Relaxed structures: In0.125Ga0.875As0.6875Sb0.3125/Al0.9375Ga0.0625As on GaAs(001)

Each layer is strained to the substrate's lattice, and an alloy is one quasirandom cell.

A superlattice of the two layers (Al23As42Ga22In3Sb6), relaxed in r2SCAN:
96
Lattice="7.9917 0 0 0 7.9917 0 0 0 35.1245" pbc="T T T"
Ga 4.005 4.023 0.79
Ga 7.991 4.005 0.808
In 0.013 7.985 0.833
Ga 3.993 7.953 0.816
As 2.015 4.03 2.223
As 5.986 4.017 2.242
As 5.896 7.957 2.332
As 2.107 7.955 2.359
Ga 2.095 2.042 3.635
Ga 5.918 2.009 3.65
Ga 2.02 5.944 3.781
Ga 5.976 5.967 3.76
As 3.999 2.039 5.13
Sb 0.021 2.006 5.172
As 7.983 5.948 5.206
As 4.01 5.957 5.228
Ga 3.979 0.047 6.545
Ga 4.054 3.949 6.648
Ga 0.046 7.891 6.667
Ga 7.931 4.053 6.769
Sb 5.971 0.094 8.178
As 5.948 3.893 8.169
Sb 2.051 0.012 8.298
Sb 2.049 3.995 8.288
Ga 5.973 2.091 9.847
In 5.868 5.897 9.774
Ga 2.152 5.99 9.902
Ga 2.004 2.02 9.962
As 7.956 2.115 11.315
As 4.013 2.017 11.391
Sb 0.065 5.916 11.384
As 3.954 5.986 11.496
Ga 3.998 0.014 12.866
Ga 3.979 3.987 12.886
In 7.97 0.123 12.97
Ga 0.006 3.909 12.98
As 2.118 0.019 14.426
As 5.855 0.003 14.443
As 2.029 3.966 14.377
As 5.953 3.987 14.354
Ga 2.123 2.005 15.823
Ga 5.859 2.017 15.805
Ga 2.016 5.979 15.823
Ga 5.962 5.971 15.837
Sb 7.983 1.996 17.278
As 3.986 5.975 17.301
As 7.989 5.992 17.256
As 3.996 2.017 17.365
Al 3.993 7.974 18.736
Al 3.99 4.015 18.769
Al 7.988 4.099 18.804
Al 7.986 7.885 18.804
As 2.003 4.02 20.212
As 5.98 4.022 20.21
As 2.011 7.968 20.198
As 5.972 7.966 20.201
Al 1.991 1.996 21.61
Al 5.993 1.996 21.608
Al 2.012 5.997 21.655
Al 5.972 5.996 21.657
As 3.993 1.998 23.041
As 7.987 1.998 23.041
As 3.992 5.995 23.092
As 7.989 5.997 23.057
Al 3.993 0.011 24.491
Al 7.989 0.003 24.477
Al 3.993 3.987 24.492
Al 7.989 3.995 24.478
As 1.99 0.006 25.906
As 5.997 0.009 25.905
As 1.991 3.992 25.911
As 5.995 3.989 25.91
Al 1.991 1.996 27.338
Al 5.998 1.996 27.341
Al 1.992 5.998 27.329
Ga 5.996 5.997 27.335
As 3.994 1.989 28.753
As 7.991 1.996 28.769
As 0.003 5.996 28.772
As 3.99 6.004 28.754
Al 3.997 0.002 30.196
Al 7.991 0.004 30.201
Al 3.998 3.995 30.157
Al 7.989 3.991 30.195
As 2 0.004 31.63
As 5.993 0.006 31.63
As 2.019 3.99 31.593
As 5.973 3.989 31.598
Al 2.01 5.975 33.027
Al 5.985 5.979 33.027
Al 2.021 2.014 33.05
Al 5.974 2.011 33.054
As 0.003 2.087 34.425
As 0.002 5.906 34.409
As 3.996 1.988 34.522
As 3.999 5.995 34.463
